Relaxed point defects in CsK2 (Fd-3m)

Each is one defect in a periodic cell, named by the atoms that it adds and removes. Nearby atoms may have rearranged, and its site needn't be the most stable one. Unless it was free, the lattice is the bulk crystal's, which may come from another functional.

Cu in place of one Cs atom (Cs15CuK32), relaxed in r2SCAN:
48
Lattice="-13.0546 13.0546 0 -13.0546 0 -13.0546 26.1092 -26.1092 26.1092" pbc="T T T"
Cs -14.159 4.726 -8.459
Cs -21.199 11.278 -8.177
K -9.63 0.066 -3.471
K -12.922 3.217 -3.39
K -6.465 -3.391 -3.289
K -16.216 6.422 -3.318
Cs -8.04 4.865 -1.731
Cs -14.548 11.333 -1.687
K -12.931 6.457 -0.075
K -6.481 -0.111 -0.031
Cs -4.764 -5.002 1.567
Cs -11.395 1.572 1.558
K 0.095 -3.354 3.189
K -3.12 -0.087 3.191
K -6.374 3.204 3.225
K -9.69 6.427 3.21
Cs -1.657 -8.33 4.786
Cs -8.009 -1.542 4.972
K 0.096 -13.149 6.452
K -3.23 -3.407 6.46
K 0.077 -0.164 6.473
K -6.414 6.407 6.521
K 3.358 -9.86 6.57
Cs 1.696 -5.05 8.142
Cs -4.737 1.624 8.096
K 6.689 -16.321 9.837
K 0.045 -9.974 9.764
K -3.012 -6.566 9.9
K 3.492 -13.002 10.001
Cs -1.514 -1.713 11.344
Cs 4.677 -8.288 11.795
K 3.218 -3.242 12.884
K 9.707 -9.936 12.958
K 3.523 -16.191 13.157
K 0.491 -7.102 13.431
K 14.511 -24.825 14.607
Cs 8.335 -18.13 14.664
Cu 2.657 -8.876 15.533
K 5.955 -10.017 15.859
K 9.571 -13.134 16.148
K 13.049 -16.288 16.16
K 3.649 -5.996 16.491
K 16.177 -22.837 18.93
K 9.894 -16.423 19.497
K 6.729 -6.824 19.641
Cs 8.206 -11.545 21.065
Cs 14.87 -17.906 21.269
K 22.935 -23.02 26.006

Cu in place of one K atom (Cs16CuK31, net moment 0.5 μB), relaxed in r2SCAN:
48
Lattice="-13.0546 13.0546 0 -13.0546 0 -13.0546 26.1092 -26.1092 26.1092" pbc="T T T"
Cs -14.543 4.912 -8.173
Cs -21.217 11.497 -8.186
K -16.442 9.74 -6.556
K -12.968 0.07 -6.536
K -9.696 0.082 -3.327
K -12.92 3.348 -3.341
K -3.365 -6.581 -3.203
K -6.549 -3.348 -3.157
Cs -1.619 -1.59 -1.457
Cs -8.293 4.798 -1.122
K -0.133 -6.527 0.123
K -6.518 0 0.059
Cs 1.46 -11.447 1.612
Cs -4.931 -4.942 1.976
K 0.05 -3.164 3.283
K -3.205 0.079 3.328
K 3.169 -6.479 3.399
K -6.477 3.387 3.358
Cs -8.261 -1.246 4.761
Cs -1.955 -8.078 4.914
Cu -5.821 -6.555 5.846
K -3.581 -3.62 6.267
K 3.204 -9.726 6.565
K 6.476 -6.521 6.595
Cs -4.861 1.54 8.14
Cs 1.52 -4.891 8.199
K 5.845 -17.392 8.425
K 9.049 -20.098 9.052
K 3.317 -13.157 9.727
K -0.022 -9.74 9.813
Cs -1.731 -1.781 11.24
Cs 4.897 -8.192 11.558
K 9.786 -22.772 13.027
K 6.546 -13.15 12.959
K 9.753 -9.888 12.992
K 0.043 -6.535 13.088
K 3.24 -3.272 13.098
Cs 8.184 -17.944 14.561
Cs 1.825 -11.279 14.803
K 9.753 -13.108 16.258
K 13.075 -16.371 16.364
K 6.82 -9.443 16.687
K 4.015 -6.017 17.042
K 12.982 -13.013 19.584
K 17.612 -21.774 20.261
Cs 8.291 -11.761 21.302
Cs 14.174 -17.847 21.355
K 16.384 -16.429 25.999
